Relaxed surfaces of CaSc2O4 (Pnma)

Miller indices refer to the conventional cell with roughly a = 9.5 Å, b = 3.1 Å, c = 11.1 Å. A slab's termination, or an adsorbate's site, needn't be the most stable one. Unless it was free, the lattice is the bulk crystal's, which may come from another functional.

A (010) slab (16 Ca, 64 O and 32 Sc atoms), relaxed in r2SCAN:
112
Lattice="9.4394 0 0 0 11.0942 0 0 0 26.0016" pbc="T T F"
O 4.548 2.726 7.3
O 9.268 2.821 7.3
O 8.353 5.744 7.594
O 5.377 6.321 7.593
O 2.533 7.338 7.616
O 7.253 9.303 7.616
O 0.657 10.321 7.593
O 3.633 10.898 7.594
Ca 7.161 1.755 7.652
Ca 2.441 3.792 7.652
Sc 0.647 6.759 7.685
Sc 5.367 9.883 7.685
Sc 0.768 1.136 7.791
Sc 5.487 4.411 7.791
Ca 7.07 7.236 8.813
Ca 2.351 9.405 8.813
Sc 4.039 1.246 8.921
Sc 8.759 4.301 8.921
Sc 3.943 6.783 8.929
Sc 8.663 9.858 8.929
O 5.918 0.319 8.984
O 1.199 5.228 8.984
O 8.679 0.881 9.132
O 2.054 2.005 9.072
O 6.774 3.542 9.072
O 3.959 4.666 9.132
O 0.084 7.935 9.098
O 4.804 8.706 9.098
O 4.598 2.4 10.628
O 9.317 3.147 10.628
O 8.298 5.738 10.612
O 3.578 10.904 10.612
Ca 7.027 1.691 10.735
Ca 2.308 3.857 10.735
O 5.463 6.369 10.655
Sc 0.719 6.737 10.71
O 2.7 7.418 10.66
O 7.42 9.223 10.66
Sc 5.438 9.904 10.71
O 0.744 10.272 10.655
Sc 0.678 1.238 10.789
Sc 5.397 4.309 10.789
Sc 4.034 6.792 12.124
Ca 7.129 7.227 12.106
Ca 2.409 9.415 12.106
Sc 8.753 9.849 12.124
O 5.889 0.25 12.224
O 8.693 0.859 12.24
Sc 3.987 1.2 12.163
O 1.991 1.919 12.24
O 6.711 3.628 12.24
Sc 8.706 4.347 12.163
O 3.973 4.688 12.24
O 1.17 5.297 12.224
O 0.144 7.93 12.211
O 4.864 8.711 12.211
O 4.576 2.383 13.791
O 9.296 3.164 13.791
O 8.27 5.797 13.777
O 5.466 6.406 13.762
Sc 0.733 6.747 13.839
O 2.729 7.466 13.762
O 7.448 9.175 13.762
Sc 5.453 9.894 13.839
O 0.747 10.235 13.762
O 3.55 10.844 13.777
Sc 0.686 1.245 13.878
Ca 7.03 1.679 13.895
Ca 2.31 3.868 13.895
Sc 5.406 4.302 13.878
Sc 4.042 6.785 15.213
Sc 8.762 9.857 15.213
O 8.696 0.822 15.347
Sc 4.001 1.19 15.292
O 2.019 1.871 15.342
O 6.739 3.676 15.342
Sc 8.721 4.357 15.292
O 3.976 4.725 15.347
Ca 7.132 7.238 15.266
Ca 2.412 9.404 15.266
O 5.861 0.191 15.39
O 1.142 5.356 15.39
O 0.122 7.947 15.374
O 4.842 8.694 15.374
O 4.636 2.388 16.904
O 9.355 3.159 16.904
O 5.48 6.428 16.87
O 2.665 7.552 16.929
O 7.385 9.089 16.929
O 0.76 10.213 16.87
O 8.241 5.866 17.018
O 3.521 10.775 17.018
Sc 0.777 1.236 17.073
Sc 5.497 4.311 17.073
Sc 0.681 6.793 17.08
Sc 5.4 9.848 17.08
Ca 7.089 1.689 17.188
Ca 2.369 3.858 17.188
Sc 3.952 6.683 18.211
Sc 8.672 9.959 18.211
Sc 4.073 1.212 18.317
Sc 8.792 4.336 18.317
Ca 6.999 7.302 18.35
Ca 2.279 9.339 18.35
O 5.806 0.197 18.408
O 8.782 0.773 18.409
O 2.187 1.791 18.386
O 6.907 3.756 18.386
O 4.063 4.774 18.409
O 1.087 5.35 18.408
O 0.171 8.273 18.702
O 4.891 8.368 18.702

A (010) slab (24 Ca, 96 O and 48 Sc atoms), relaxed in r2SCAN with the first 56 atoms held:
168
Lattice="9.4394 0 0 0 11.0942 0 0 0 32.2769" pbc="T T F"
Sc 0.662 1.247 13.785
Ca 7.026 1.694 13.785
O 4.512 2.396 13.785
O 9.232 3.151 13.785
Ca 2.306 3.853 13.785
Sc 5.382 4.3 13.785
O 8.274 5.813 13.785
O 5.475 6.386 13.785
Sc 0.757 6.735 13.785
O 2.759 7.454 13.785
O 7.479 9.187 13.785
Sc 5.477 9.907 13.785
O 0.755 10.255 13.785
O 3.554 10.828 13.785
O 5.885 0.266 15.354
O 8.684 0.839 15.354
Sc 3.963 1.187 15.354
O 1.96 1.907 15.354
O 6.68 3.64 15.354
Sc 8.682 4.36 15.354
O 3.965 4.708 15.354
O 1.166 5.281 15.354
Sc 4.058 6.794 15.354
Ca 7.133 7.241 15.354
O 0.208 7.943 15.354
O 4.928 8.698 15.354
Ca 2.413 9.4 15.354
Sc 8.778 9.848 15.354
Sc 0.662 1.247 16.923
Ca 7.026 1.694 16.923
O 4.512 2.396 16.923
O 9.232 3.151 16.923
Ca 2.306 3.853 16.923
Sc 5.382 4.3 16.923
O 8.274 5.813 16.923
O 5.475 6.386 16.923
Sc 0.757 6.735 16.923
O 2.759 7.454 16.923
O 7.479 9.187 16.923
Sc 5.477 9.907 16.923
O 0.755 10.255 16.923
O 3.554 10.828 16.923
O 5.885 0.266 18.492
O 8.684 0.839 18.492
Sc 3.963 1.187 18.492
O 1.96 1.907 18.492
O 6.68 3.64 18.492
Sc 8.682 4.36 18.492
O 3.965 4.708 18.492
O 1.166 5.281 18.492
Sc 4.058 6.794 18.492
Ca 7.133 7.241 18.492
O 0.208 7.943 18.492
O 4.928 8.698 18.492
Ca 2.413 9.4 18.492
Sc 8.778 9.848 18.492
O 4.542 2.741 7.273
O 9.262 2.806 7.273
Ca 7.166 1.754 7.625
Ca 2.447 3.794 7.625
O 8.353 5.745 7.589
O 5.383 6.332 7.598
O 2.537 7.333 7.63
O 7.256 9.308 7.63
O 0.663 10.309 7.598
O 3.633 10.897 7.589
Sc 0.649 6.763 7.675
Sc 5.368 9.878 7.675
Sc 0.776 1.124 7.756
Sc 5.495 4.423 7.756
Ca 7.077 7.235 8.835
Ca 2.357 9.406 8.835
Sc 4.036 1.243 8.922
Sc 8.756 4.305 8.922
Sc 3.949 6.785 8.95
Sc 8.669 9.857 8.95
O 5.919 0.326 8.972
O 1.2 5.221 8.972
O 8.684 0.882 9.112
O 2.047 2.003 9.051
O 6.766 3.544 9.051
O 3.965 4.665 9.112
O 0.087 7.93 9.097
O 4.807 8.711 9.097
O 4.583 2.402 10.621
O 9.302 3.145 10.621
O 8.3 5.739 10.604
O 3.58 10.903 10.604
Sc 0.672 1.227 10.741
Ca 7.023 1.693 10.69
Ca 2.303 3.854 10.69
Sc 5.392 4.32 10.741
O 5.469 6.37 10.66
Sc 0.728 6.737 10.691
O 2.71 7.41 10.676
O 7.43 9.232 10.676
Sc 5.448 9.904 10.691
O 0.749 10.272 10.66
Ca 7.132 7.227 12.148
Ca 2.412 9.415 12.148
O 5.89 0.267 12.206
O 8.687 0.858 12.215
Sc 3.977 1.196 12.175
O 1.973 1.922 12.218
O 6.693 3.625 12.218
Sc 8.697 4.352 12.175
O 3.967 4.689 12.215
O 1.171 5.281 12.206
Sc 4.046 6.802 12.181
O 0.169 7.925 12.204
O 4.889 8.716 12.204
Sc 8.766 9.84 12.181
Sc 0.674 1.255 20.095
Ca 7.027 1.68 20.129
O 4.551 2.378 20.073
O 9.27 3.169 20.073
Ca 2.308 3.867 20.129
Sc 5.393 4.293 20.095
O 8.269 5.814 20.071
O 5.472 6.405 20.062
Sc 0.743 6.743 20.101
O 2.747 7.469 20.059
O 7.466 9.172 20.059
Sc 5.463 9.899 20.101
O 0.752 10.236 20.062
O 3.549 10.828 20.071
Sc 4.048 6.774 21.536
Sc 8.767 9.868 21.536
O 8.691 0.823 21.617
Sc 3.992 1.19 21.586
O 2.01 1.862 21.601
O 6.729 3.685 21.601
Sc 8.712 4.357 21.586
O 3.971 4.725 21.617
Ca 7.137 7.24 21.587
Ca 2.417 9.401 21.587
O 5.859 0.192 21.673
O 1.139 5.356 21.673
O 0.137 7.949 21.656
O 4.857 8.692 21.656
O 4.633 2.383 23.18
O 9.352 3.164 23.18
O 5.475 6.429 23.165
O 2.673 7.55 23.226
O 7.393 9.091 23.226
O 0.755 10.212 23.165
Sc 0.77 1.238 23.327
Sc 5.49 4.309 23.327
O 8.24 5.873 23.305
O 3.52 10.768 23.305
Ca 7.082 1.688 23.442
Ca 2.363 3.859 23.442
Sc 0.684 6.79 23.355
Sc 5.403 9.852 23.355
Sc 3.944 6.671 24.521
Sc 8.664 9.97 24.521
Sc 4.071 1.216 24.602
O 2.183 1.786 24.647
O 6.903 3.761 24.647
Sc 8.791 4.331 24.602
O 5.806 0.198 24.688
O 8.776 0.785 24.678
O 4.057 4.762 24.678
O 1.086 5.349 24.688
Ca 6.993 7.301 24.652
Ca 2.273 9.341 24.652
O 0.177 8.288 25.004
O 4.897 8.354 25.004
